Relaxed structures: Fm-3m NiSi2(110) on Pn-3m SiC2N4(110)

3 cells of NiSi2(110) on 1 of SiC2N4(110), with [1-1-2] along [001]; the film is strained by +0.9% and +0.9% in the plane and −0.4% along its normal. The learned potential PET-MAD placed the film on the substrate, for up to three pairs of terminations. DFT then relaxed up to 6 Å on each side of the interface, with the rest of the substrate held and the rest of the film rigid, and the same atoms of each slab alone.

The slab of Pn-3m SiC2N4(110) alone (16 C, 32 N and 8 Si atoms), relaxed in r2SCAN+rVV10:
56
Lattice="6.6394 0 0 0 9.3895 0 0 0 30.72" pbc="T T F"
N 1.834 4.974 6.579
C 1.459 5.056 7.696
N 1.134 5.14 8.92
N 4.663 1.501 9.802
C 5.068 2.673 9.917
N 5.458 6.465 9.94
N 5.552 3.739 9.988
Si 6.593 5.148 10.024
C 4.733 7.362 10.155
N 3.877 8.237 10.399
Si 3.689 0.442 10.553
N 2.428 1.003 11.454
N 0.524 5.235 11.615
C 1.696 0.453 12.278
C 1.457 4.982 12.34
N 0.966 0 13.086
N 2.354 4.695 13.086
Si 0 0 14.452
N 5.674 1.366 14.452
C 4.98 2.347 14.452
N 4.286 3.329 14.452
Si 3.32 4.695 14.452
N 4.286 6.061 14.452
C 4.98 7.042 14.452
N 5.674 8.024 14.452
N 0.966 0 15.818
N 2.354 4.695 15.818
C 1.66 0 16.799
C 1.66 4.695 16.799
N 2.354 0 17.781
N 0.966 4.695 17.781
Si 3.32 0 19.147
N 4.286 1.366 19.147
C 4.98 2.347 19.147
N 5.674 3.329 19.147
Si 0 4.695 19.147
N 5.674 6.061 19.147
C 4.98 7.042 19.147
N 4.286 8.024 19.147
N 2.355 0.011 20.521
N 0.96 4.681 20.526
C 1.806 4.962 21.327
C 1.489 9.186 21.321
N 2.66 5.273 22.129
N 0.614 8.933 22.118
N 5.145 1.209 22.991
C 4.963 2.408 23.01
N 4.781 3.606 22.987
Si 6.436 0.191 23.448
Si 3.491 4.623 23.451
N 0.961 1.376 24.145
C 1.646 2.404 24.119
N 2.331 3.432 24.15
N 4.289 6.07 24.107
C 4.965 7.101 24.078
N 5.639 8.133 24.106

The strained slab of Fm-3m NiSi2(110) alone (21 Ni and 42 Si atoms), relaxed in r2SCAN+rVV10:
63
Lattice="6.6394 0 0 0 9.3895 0 0 0 25.6" pbc="T T F"
Si 0.869 1.308 7.116
Si 5.181 2.986 7.116
Si 3.082 4.438 7.116
Si 0.755 6.115 7.116
Si 5.295 7.568 7.116
Si 2.969 9.245 7.116
Ni 5.239 0.583 7.202
Ni 0.812 3.712 7.202
Ni 3.026 6.842 7.202
Si 4.12 1.366 8.979
Si 1.929 2.926 8.979
Si 6.333 4.496 8.979
Si 4.142 6.056 8.979
Si 1.907 7.625 8.979
Si 6.355 9.186 8.979
Ni 1.918 0.581 9.135
Ni 4.131 3.711 9.134
Ni 6.344 6.841 9.135
Ni 5.237 0.58 10.914
Si 0.799 1.373 10.93
Si 5.249 2.917 10.93
Ni 0.81 3.71 10.914
Si 3.012 4.503 10.93
Si 0.823 6.047 10.93
Ni 3.024 6.84 10.914
Si 5.225 7.633 10.93
Si 3.036 9.176 10.93
Ni 1.917 0.579 12.804
Si 4.121 1.367 12.804
Si 1.925 2.921 12.803
Ni 4.13 3.708 12.804
Si 6.334 4.497 12.804
Si 4.138 6.051 12.803
Ni 6.343 6.838 12.804
Si 1.908 7.627 12.804
Si 6.351 9.18 12.803
Ni 5.237 0.579 14.681
Si 0.791 1.376 14.67
Si 5.258 2.911 14.67
Ni 0.81 3.709 14.681
Si 3.004 4.506 14.67
Si 0.832 6.041 14.67
Ni 3.023 6.838 14.681
Si 5.217 7.636 14.67
Si 3.045 9.171 14.67
Ni 1.916 0.579 16.458
Ni 4.129 3.708 16.458
Ni 6.343 6.838 16.458
Si 4.116 1.373 16.613
Si 1.932 2.917 16.61
Si 6.329 4.503 16.613
Si 4.145 6.047 16.61
Si 1.903 7.632 16.613
Si 6.358 9.177 16.61
Ni 5.242 0.586 18.382
Ni 0.816 3.716 18.382
Ni 3.029 6.846 18.382
Si 0.876 1.325 18.493
Si 5.18 2.977 18.494
Si 3.089 4.455 18.493
Si 0.754 6.107 18.494
Si 5.302 7.584 18.493
Si 2.967 9.237 18.494
